Relaxed structures: Pnma CaZrO3(010) on Pm-3m SrTiO3(100)

1 cell of CaZrO3(010) on 2 of SrTiO3(100), with [100] along [011]; the film is strained by −1.0% and −4.3% in the plane and +1.9% along its normal. The learned potential PET-MAD placed the film on the substrate, for up to three pairs of terminations. DFT then relaxed up to 6 Å on each side of the interface, with the rest of the substrate held and the rest of the film rigid, and the same atoms of each slab alone.

The interface (10 Ca, 60 O, 10 Sr, 10 Ti and 10 Zr atoms), relaxed in r2SCAN+rVV10:
100
Lattice="3.902 3.902 0 -3.902 3.902 0 0 0 51.2" pbc="T T F"
O 1.948 1.948 6.551
O 1.948 5.85 6.551
Sr -3.898 3.904 6.76
Sr 0.004 3.904 6.76
O -0.001 1.949 8.497
Ti -1.95 1.952 8.451
Ti 1.952 1.952 8.451
O -1.952 3.9 8.496
O 1.95 3.9 8.496
O -0.001 5.851 8.497
O 1.95 1.949 10.463
Sr -3.9 3.903 10.505
Sr 0.002 3.903 10.505
O 1.95 5.851 10.463
Ti -1.951 1.951 12.398
O 0 1.951 12.398
Ti 1.951 1.951 12.398
O -1.951 3.902 12.398
O 1.951 3.902 12.398
O 0 5.853 12.398
Sr 0 0 14.349
O -1.951 1.951 14.349
O 1.951 1.951 14.349
Sr 0 3.902 14.349
Ti -1.951 1.951 16.3
O 0 1.951 16.3
Ti 1.951 1.951 16.3
O -1.951 3.902 16.3
O 1.951 3.902 16.3
O 0 5.853 16.3
Sr 0 0 18.251
O -1.951 1.951 18.251
O 1.951 1.951 18.251
Sr 0 3.902 18.251
O 0.005 1.905 20.132
O 1.908 3.905 20.132
Ti 1.927 1.957 20.204
Ti 1.951 5.835 20.205
O -1.903 3.906 20.257
O 0.006 5.898 20.256
O -1.815 1.833 22.15
Sr 0.002 3.897 22.093
Sr 3.895 3.906 22.092
O 1.835 2.088 22.151
O -2.161 3.904 23.88
O 0.002 5.643 23.881
Ti -1.891 2.081 24.113
Ti -1.823 5.917 24.114
O -0.006 2.183 24.326
O 2.183 3.895 24.327
Ca 0.184 0.204 25.859
Ca 0.202 4.087 25.858
O -1.714 5.46 25.979
O 1.557 6.091 25.979
O 0.061 2.59 27.589
O 2.589 3.964 27.59
Zr -1.866 1.982 28.04
Zr 1.98 2.039 28.039
O -2.296 3.976 28.474
O 0.073 5.51 28.474
Ca -0.184 3.837 30.026
Ca -0.067 7.622 30.025
O -1.323 1.751 30.052
O 1.751 2.581 30.052
O -2.342 3.97 31.622
O 0.065 5.463 31.624
Zr -1.887 2.017 32.083
Zr 2.014 2.016 32.083
O 0.06 2.466 32.548
O 2.458 3.965 32.552
Ca 0.202 0.3 34.119
Ca 0.294 4.117 34.119
O -1.641 5.367 34.122
O 1.465 6.179 34.122
O 0.062 2.472 35.699
O 2.466 3.966 35.697
Zr -1.887 2.018 36.159
Zr 2.015 2.017 36.158
O -2.333 3.972 36.629
O 0.068 5.471 36.625
O -1.336 1.758 38.198
O 1.769 2.568 38.198
Ca -0.165 3.818 38.195
Ca -0.076 7.633 38.196
O -2.342 3.97 39.774
O 0.065 5.463 39.776
Zr -1.893 2.008 40.225
Zr 2.009 2.01 40.227
O 0.057 2.45 40.719
O 2.446 3.96 40.725
O -1.605 5.338 42.265
O 1.436 6.202 42.265
Ca 0.141 0.335 42.366
Ca 0.333 4.045 42.364
O 0.033 2.291 43.827
O 2.294 3.934 43.833
Zr -1.966 2.117 44.205
Zr -1.786 5.838 44.205
O -2.45 3.974 44.676
O 0.073 5.351 44.666

The strained slab of Pnma CaZrO3(010) alone (10 Ca, 30 O and 10 Zr atoms), relaxed in r2SCAN+rVV10:
50
Lattice="3.902 3.902 0 -3.902 3.902 0 0 0 32" pbc="T T F"
O -1.743 5.442 6.658
O 1.539 6.062 6.658
Ca -3.528 4.042 6.795
Ca 0.139 4.277 6.795
O 0.059 2.609 8.295
O 2.607 3.963 8.293
Zr -1.856 1.998 8.663
Zr 1.996 2.047 8.663
O -2.405 3.969 9.047
O 0.065 5.4 9.048
O -1.345 1.773 10.72
O 1.772 2.56 10.72
Ca -0.154 3.823 10.707
Ca -0.08 7.651 10.706
O -2.339 3.973 12.289
O 0.068 5.465 12.291
Zr -1.885 2.019 12.749
Zr 2.016 2.019 12.749
O 0.063 2.469 13.214
O 2.46 3.967 13.218
Ca 0.204 0.303 14.786
Ca 0.296 4.12 14.786
O -1.639 5.369 14.789
O 1.467 6.181 14.789
O 0.065 2.474 16.365
O 2.468 3.968 16.363
Zr -1.884 2.02 16.825
Zr 2.018 2.019 16.824
O -2.33 3.974 17.295
O 0.07 5.474 17.291
O -1.333 1.76 18.865
O 1.771 2.57 18.864
Ca -0.163 3.821 18.862
Ca -0.074 7.636 18.862
O -2.339 3.973 20.44
O 0.068 5.465 20.442
Zr -1.89 2.011 20.891
Zr 2.012 2.013 20.893
O 0.059 2.453 21.386
O 2.449 3.963 21.392
O -1.602 5.34 22.932
O 1.439 6.204 22.931
Ca 0.143 0.337 23.032
Ca 0.335 4.047 23.031
O 0.036 2.293 24.493
O 2.296 3.937 24.5
Zr -1.963 2.12 24.871
Zr -1.784 5.841 24.872
O -2.447 3.977 25.342
O 0.075 5.353 25.333

The interface (10 Ca, 60 O, 10 Sr, 10 Ti and 10 Zr atoms), relaxed in r2SCAN+rVV10:
100
Lattice="3.902 3.902 0 -3.902 3.902 0 0 0 51.2" pbc="T T F"
O 0.046 1.98 6.629
O -1.913 3.937 6.623
O 1.989 3.937 6.623
O 0.046 5.881 6.629
Ti 1.89 1.905 6.717
Ti 1.89 5.806 6.717
Sr -0.035 3.886 8.457
Sr 3.867 3.886 8.457
O -1.932 1.957 8.557
O -1.932 5.859 8.557
Ti 1.908 1.948 10.525
O 0.022 1.952 10.508
O -1.923 3.902 10.508
O 1.979 3.902 10.508
Ti 1.908 5.85 10.525
O 0.022 5.854 10.508
Sr 0 0 12.447
O -1.951 1.951 12.447
O 1.951 1.951 12.447
Sr 0 3.902 12.447
Ti -1.951 1.951 14.398
O 0 1.951 14.398
Ti 1.951 1.951 14.398
O -1.951 3.902 14.398
O 1.951 3.902 14.398
O 0 5.853 14.398
Sr 0 0 16.349
O -1.951 1.951 16.349
O 1.951 1.951 16.349
Sr 0 3.902 16.349
Ti -1.951 1.951 18.3
O 0 1.951 18.3
Ti 1.951 1.951 18.3
O -1.951 3.902 18.3
O 1.951 3.902 18.3
O 0 5.853 18.3
O -1.903 1.918 20.245
O 1.92 1.997 20.246
Sr -0.008 3.888 20.227
Sr 3.884 3.898 20.227
O -1.99 3.907 22.101
O 0.008 5.811 22.102
Ti -1.973 5.819 22.205
Ti 1.908 5.841 22.204
O 0.008 1.978 22.267
O 1.981 3.907 22.267
Sr -0.042 3.877 24.043
Sr -0.029 7.764 24.044
O -2.055 2.122 24.151
O -1.78 5.748 24.151
O 0.01 1.349 26.011
O 1.351 3.913 26.008
Zr -1.895 1.934 26.304
Zr 1.933 2.007 26.304
O -1.496 3.904 26.63
O 0.002 6.306 26.633
O 1.435 2.203 28.324
Ca -3.676 4.054 28.263
Ca 0.152 4.131 28.261
O 2.202 5.338 28.324
O -1.463 3.911 29.877
O 0.008 6.342 29.88
Zr -1.948 1.969 30.358
Zr -1.935 5.856 30.358
O 0.015 1.521 30.819
O 1.522 3.918 30.82
O -2.187 2.52 32.386
Ca -0.13 3.683 32.383
Ca 3.683 3.771 32.383
O -1.39 5.612 32.386
O 0.011 1.513 33.963
O 1.506 3.922 33.961
Zr -1.942 1.968 34.422
Zr 1.96 1.969 34.421
O -1.498 3.917 34.89
O 0.006 6.321 34.886
O 1.411 2.229 36.461
Ca -3.663 4.069 36.458
Ca 0.148 4.154 36.458
O 2.207 5.319 36.461
O -1.49 3.918 38.036
O 0.008 6.326 38.037
Zr -1.941 1.969 38.497
Zr 1.961 1.97 38.497
O 0.014 1.522 38.964
O 1.515 3.924 38.968
O -2.182 2.513 40.517
Ca -0.141 3.708 40.535
Ca 3.702 3.769 40.534
O -1.397 5.628 40.517
O 0.006 1.438 42.203
O 1.428 3.915 42.204
Zr -1.964 1.992 42.58
Zr -1.915 5.846 42.58
O -1.354 3.909 42.946
O 0 6.456 42.946
Ca 0.074 0.322 44.449
Ca 0.316 3.978 44.451
O 1.481 2.103 44.589
O 2.097 5.39 44.589

The strained slab of Pnma CaZrO3(010) alone (10 Ca, 30 O and 10 Zr atoms), relaxed in r2SCAN+rVV10:
50
Lattice="3.902 3.902 0 -3.902 3.902 0 0 0 32" pbc="T T F"
O 1.408 3.923 6.644
O 0.022 1.403 6.653
Zr -1.833 1.882 7.133
Zr 1.882 2.07 7.132
O -1.673 3.884 7.509
O -0.018 6.13 7.513
Ca -3.61 3.983 8.96
Ca 0.079 4.194 8.96
O 1.385 2.259 9.071
O 2.257 5.286 9.072
O -1.51 3.914 10.609
O 0.011 6.296 10.614
Zr -1.942 1.959 11.114
Zr 1.957 1.961 11.114
O 0.017 1.558 11.608
O 1.557 3.921 11.609
O -2.188 2.52 13.134
Ca -0.131 3.684 13.132
Ca 3.682 3.771 13.132
O -1.39 5.612 13.135
O 0.011 1.514 14.712
O 1.506 3.923 14.71
Zr -1.943 1.969 15.171
Zr 1.96 1.969 15.171
O -1.499 3.917 15.639
O 0.006 6.321 15.635
O 1.41 2.229 17.21
Ca -3.663 4.07 17.207
Ca 0.147 4.155 17.207
O 2.206 5.319 17.21
O -1.491 3.918 18.785
O 0.008 6.326 18.787
Zr -1.941 1.969 19.246
Zr 1.961 1.97 19.247
O 0.013 1.522 19.713
O 1.515 3.924 19.717
O -2.183 2.513 21.266
Ca -0.142 3.709 21.284
Ca 3.702 3.769 21.283
O -1.397 5.629 21.266
O 0.006 1.438 22.952
O 1.428 3.915 22.953
Zr -1.964 1.993 23.329
Zr -1.915 5.847 23.329
O -1.354 3.91 23.695
O 0 6.457 23.695
Ca 0.074 0.322 25.198
Ca 0.316 3.979 25.2
O 1.481 2.103 25.338
O 2.096 5.39 25.338

The interface (10 Ca, 60 O, 10 Sr, 10 Ti and 10 Zr atoms), relaxed in r2SCAN+rVV10:
100
Lattice="3.902 3.902 0 -3.902 3.902 0 0 0 51.2" pbc="T T F"
O 1.948 1.948 6.616
O 1.948 5.85 6.616
Sr -3.898 3.904 6.824
Sr 0.004 3.904 6.824
Ti -1.95 1.952 8.516
Ti 1.952 1.952 8.516
O -0.001 1.949 8.562
O -1.952 3.9 8.561
O 1.95 3.9 8.561
O -0.001 5.851 8.562
O 1.95 1.949 10.527
O 1.95 5.851 10.527
Sr -3.9 3.903 10.569
Sr 0.002 3.903 10.569
Ti -1.951 1.951 12.462
O 0 1.951 12.462
Ti 1.951 1.951 12.462
O -1.951 3.902 12.462
O 1.951 3.902 12.462
O 0 5.853 12.462
Sr 0 0 14.413
O -1.951 1.951 14.413
O 1.951 1.951 14.413
Sr 0 3.902 14.413
Ti -1.951 1.951 16.364
O 0 1.951 16.364
Ti 1.951 1.951 16.364
O -1.951 3.902 16.364
O 1.951 3.902 16.364
O 0 5.853 16.364
Sr 0 0 18.315
O -1.951 1.951 18.315
O 1.951 1.951 18.315
Sr 0 3.902 18.315
O -1.918 3.911 20.174
O 0.01 5.885 20.174
O 0.014 1.928 20.333
O 1.928 3.915 20.333
Ti -1.977 5.794 20.266
Ti 1.89 5.829 20.266
O -2.071 2.169 22.22
Sr -0.077 3.821 22.158
Sr 3.821 3.825 22.158
O -1.732 5.733 22.22
O 0.072 1.755 23.808
O 1.755 3.974 23.809
Ti 1.827 1.897 24.148
Ti 1.896 5.73 24.148
O -1.433 4.013 24.446
O 0.112 6.37 24.445
O -1.295 1.486 25.962
O 1.486 2.607 25.963
Zr -0.436 3.48 26.336
Zr -0.422 7.368 26.337
O -2.465 3.708 26.963
O -0.194 5.339 26.962
O -0.204 2.867 28.31
O 2.866 3.698 28.309
Ca -2.173 5.519 28.332
Ca 1.617 5.631 28.332
O -2.424 3.892 29.934
O -0.01 5.38 29.93
Zr -0.472 3.432 30.369
Zr -0.471 7.332 30.369
O -0.923 1.483 30.827
O 1.483 2.978 30.827
Ca 1.244 1.331 32.393
O -0.724 3.983 32.396
Ca 1.333 5.146 32.393
O 0.074 7.075 32.396
O -0.932 1.483 33.971
O 1.474 2.976 33.973
Zr -0.479 3.431 34.432
Zr 3.424 3.432 34.432
O -2.433 3.881 34.897
O -0.035 5.379 34.901
O -0.232 2.88 36.472
O 2.874 3.692 36.472
Ca -2.199 5.532 36.469
Ca 1.611 5.617 36.469
O -2.43 3.887 38.048
O -0.027 5.38 38.046
Zr -0.477 3.432 38.507
Zr 3.425 3.433 38.508
O -0.923 1.485 38.978
O 1.477 2.984 38.974
Ca 1.264 1.33 40.544
O -0.719 3.975 40.527
Ca 1.322 5.171 40.545
O 0.066 7.091 40.527
O -1.01 1.476 42.215
O 1.469 2.901 42.213
Zr -0.5 3.455 42.591
Zr -0.452 7.309 42.591
O -2.438 4.017 42.956
O 0.11 5.372 42.956
Ca 1.538 1.785 44.46
Ca 1.78 5.441 44.461
O -0.342 2.951 44.6
O 2.945 3.566 44.599
